Relaxed crystal structures

PbMo3O6(PO4)2 (P21/m), relaxed in r2SCAN+U:
{"group": "P2_1/m", "cell": {"a": 8.408, "b": 6.447, "c": 10.673, "beta": 112.71}, "sites": [["Pb", "2e", -0.0002, 0.25, 0.2377], ["Mo", "2e", 0.3367, 0.25, 0.8765], ["Mo", "2e", 0.7452, 0.25, 0.512], ["Mo", "2e", 0.7597, 0.25, 0.8324], ["P", "2e", 0.3453, 0.25, 0.5629], ["P", "2e", 0.3781, 0.25, 0.1993], ["O", "2e", 0.2746, 0.25, 0.6749], ["O", "2e", 0.4384, 0.25, 0.0808], ["O", "2e", 0.533, 0.25, 0.3329], ["O", "2e", 0.5427, 0.25, 0.6193], ["O", "2e", 0.5583, 0.25, 0.8856], ["O", "2e", 0.8693, 0.25, 0.7033], ["O", "2e", 0.8943, 0.25, 0.4427], ["O", "2e", 0.9266, 0.25, 0.9853], ["O", "4f", 0.219, 0.0255, 0.8644], ["O", "4f", 0.2595, 0.0635, 0.1904], ["O", "4f", 0.2716, 0.062, 0.4695]]}

BaMo(PO4)2 (C2/m), relaxed in r2SCAN+U:
{"group": "C2/m", "cell": {"a": 8.18, "b": 5.314, "c": 7.854, "beta": 95.15}, "sites": [["Ba", "2c", 0, 0, 0.5], ["Mo", "2a", 0, 0, 0], ["P", "4i", 0.3725, 0, 0.2104], ["O", "4i", 0.2378, 0, 0.0592], ["O", "4i", 0.3125, 0, 0.3868], ["O", "8j", 0.4782, 0.2381, 0.1898]]}

NaMo2(PO4)3 (C2), relaxed in r2SCAN+U:
{"group": "C2", "cell": {"a": 15.146, "b": 8.654, "c": 8.919, "beta": 124.48}, "sites": [["Na", "4c", 0.2475, 0, 0.2507], ["Mo", "4c", 0.1058, 0.4968, 0.318], ["Mo", "4c", 0.1056, 0.9974, 0.8186], ["P", "2a", 0, 0.2067, 0], ["P", "2b", 0, 0.2889, 0.5], ["P", "4c", 0.1437, 0.8529, 0.4968], ["P", "4c", 0.1454, 0.64, 0.9983], ["O", "4c", 0.0416, 0.9128, 0.3217], ["O", "4c", 0.0475, 0.5765, 0.8246], ["O", "4c", 0.0614, 0.1895, 0.6719], ["O", "4c", 0.063, 0.305, 0.174], ["O", "4c", 0.0834, 0.1078, 0.0004], ["O", "4c", 0.0829, 0.3891, 0.4983], ["O", "4c", 0.1459, 0.8829, 0.6661], ["O", "4c", 0.1481, 0.5986, 0.1674], ["O", "4c", 0.1523, 0.6756, 0.4867], ["O", "4c", 0.1523, 0.8171, 0.9948], ["O", "4c", 0.2372, 0.9266, 0.503], ["O", "4c", 0.2436, 0.5719, 0.0111]]}

KMo2(PO4)3 (C2), relaxed in r2SCAN+U:
{"group": "C2", "cell": {"a": 14.914, "b": 8.566, "c": 9.263, "beta": 122.26}, "sites": [["K", "4c", 0.2471, 0, 0.2492], ["Mo", "4c", 0.0982, 0.988, 0.8014], ["Mo", "4c", 0.0998, 0.4853, 0.302], ["P", "2a", 0, 0.7733, 0], ["P", "2b", 0, 0.7019, 0.5], ["P", "4c", 0.1423, 0.1288, 0.4977], ["P", "4c", 0.1419, 0.3471, 0.9972], ["O", "4c", 0.0514, 0.4302, 0.836], ["O", "4c", 0.0603, 0.0426, 0.3366], ["O", "4c", 0.0724, 0.8008, 0.6611], ["O", "4c", 0.0719, 0.875, 0.9669], ["O", "4c", 0.073, 0.6741, 0.1569], ["O", "4c", 0.0741, 0.6044, 0.4716], ["O", "4c", 0.1252, 0.1119, 0.6455], ["O", "4c", 0.1295, 0.3493, 0.1498], ["O", "4c", 0.1396, 0.3054, 0.4641], ["O", "4c", 0.1411, 0.1734, 0.9536], ["O", "4c", 0.2438, 0.4236, 0.0343], ["O", "4c", 0.2493, 0.5636, 0.4534]]}

K2MoSi3O9 (P-1), relaxed in r2SCAN+U:
{"group": "P-1", "cell": {"a": 6.842, "b": 6.849, "c": 10.102, "alpha": 89.41, "beta": 89.43, "gamma": 60.06}, "sites": [["K", "2i", 0.3289, 0.3397, 0.4452], ["K", "2i", 0.3307, 0.3347, 0.0548], ["Mo", "1a", 0, 0, 0], ["Mo", "1b", 0, 0, 0.5], ["Si", "2i", 0.1284, 0.2546, 0.7515], ["Si", "2i", 0.2595, 0.6181, 0.7506], ["Si", "2i", 0.3786, 0.8745, 0.2519], ["O", "2i", 0.0167, 0.2384, 0.6178], ["O", "2i", 0.0189, 0.2331, 0.8891], ["O", "2i", 0.0893, 0.5132, 0.7553], ["O", "2i", 0.2306, 0.7478, 0.6125], ["O", "2i", 0.2455, 0.9814, 0.1171], ["O", "2i", 0.2472, 0.7441, 0.8846], ["O", "2i", 0.2485, 0.9888, 0.3876], ["O", "2i", 0.4035, 0.0842, 0.7525], ["O", "2i", 0.4808, 0.6012, 0.257]]}

SrMo2(PO4)3 (P-1), relaxed in r2SCAN+U:
{"group": "P-1", "cell": {"a": 8.554, "b": 8.589, "c": 9.139, "alpha": 62.2, "beta": 89.87, "gamma": 60.34}, "sites": [["Sr", "1a", 0, 0, 0], ["Sr", "1f", 0.5, 0, 0.5], ["Mo", "2i", 0.1464, 0.7071, 0.4432], ["Mo", "2i", 0.3533, 0.296, 0.0562], ["P", "2i", 0.039, 0.5021, 0.2519], ["P", "2i", 0.2465, 0.7912, 0.7525], ["P", "2i", 0.459, 0.7876, 0.251], ["O", "2i", 0.0052, 0.3831, 0.4236], ["O", "2i", 0.1027, 0.0037, 0.7352], ["O", "2i", 0.104, 0.6324, 0.2716], ["O", "2i", 0.1348, 0.3387, 0.9042], ["O", "2i", 0.1859, 0.8075, 0.5845], ["O", "2i", 0.2016, 0.3259, 0.2376], ["O", "2i", 0.245, 0.6212, 0.9126], ["O", "2i", 0.2617, 0.8344, 0.2729], ["O", "2i", 0.3894, 0.4146, 0.5841], ["O", "2i", 0.4385, 0.7632, 0.7596], ["O", "2i", 0.4628, 0.7785, 0.0889], ["O", "2i", 0.4687, 0.9679, 0.2364]]}

AgMo2(PO4)3 (C2), relaxed in r2SCAN+U:
{"group": "C2", "cell": {"a": 15.115, "b": 8.636, "c": 9.027, "beta": 123.93}, "sites": [["Ag", "4c", 0.2432, 0, 0.2514], ["Mo", "4c", 0.1028, 0.5039, 0.3125], ["Mo", "4c", 0.1035, 0.0038, 0.8133], ["P", "2a", 0, 0.7933, 0], ["P", "2b", 0, 0.7126, 0.5], ["P", "4c", 0.1429, 0.1467, 0.4966], ["P", "4c", 0.1444, 0.362, 0.997], ["O", "4c", 0.0451, 0.0802, 0.3242], ["O", "4c", 0.0511, 0.4319, 0.8258], ["O", "4c", 0.0631, 0.8118, 0.6685], ["O", "4c", 0.0643, 0.6958, 0.171], ["O", "4c", 0.0808, 0.6123, 0.4913], ["O", "4c", 0.0815, 0.8921, 0.9936], ["O", "4c", 0.14, 0.1237, 0.66], ["O", "4c", 0.1408, 0.3969, 0.1593], ["O", "4c", 0.1477, 0.1847, 0.9837], ["O", "4c", 0.1488, 0.3234, 0.4764], ["O", "4c", 0.2402, 0.0722, 0.515], ["O", "4c", 0.2463, 0.4291, 0.0221]]}

KMo2(PO4)3 (P212121), relaxed in r2SCAN+U:
{"group": "P2_12_12_1", "cell": {"a": 9.945, "b": 10.01, "c": 10.041}, "sites": [["K", "4a", 0.076, 0.0736, 0.0754], ["Mo", "4a", 0.086, 0.913, 0.4164], ["Mo", "4a", 0.14, 0.3524, 0.6439], ["P", "4a", 0.0409, 0.7269, 0.1287], ["P", "4a", 0.1271, 0.0406, 0.7306], ["P", "4a", 0.2319, 0.3755, 0.9548], ["O", "4a", 0.0048, 0.579, 0.1497], ["O", "4a", 0.0134, 0.7996, 0.2592], ["O", "4a", 0.0233, 0.9463, 0.7925], ["O", "4a", 0.0429, 0.2927, 0.4804], ["O", "4a", 0.0792, 0.1847, 0.7469], ["O", "4a", 0.0846, 0.357, 0.9968], ["O", "4a", 0.1561, 0.0065, 0.5855], ["O", "4a", 0.1899, 0.7395, 0.0904], ["O", "4a", 0.1931, 0.5234, 0.5371], ["O", "4a", 0.1983, 0.7612, 0.4775], ["O", "4a", 0.238, 0.4148, 0.8068], ["O", "4a", 0.2426, 0.9813, 0.3111]]}

KMo2(PO4)3 (Pbcn), relaxed in r2SCAN+U:
{"group": "Pbcn", "cell": {"a": 12.223, "b": 8.801, "c": 8.898}, "sites": [["K", "4c", 0, 0.1027, 0.25], ["Mo", "8d", 0.3776, 0.2461, 0.4508], ["P", "4c", 0, 0.4605, 0.25], ["P", "8d", 0.3516, 0.3883, 0.0923], ["O", "8d", 0.3416, 0.5606, 0.0676], ["O", "8d", 0.4701, 0.3404, 0.0579], ["O", "8d", 0.3253, 0.3527, 0.2549], ["O", "8d", 0.2766, 0.3099, -0.0231], ["O", "8d", 0.0728, 0.3614, 0.1514], ["O", "8d", 0.0744, 0.5641, 0.3453]]}
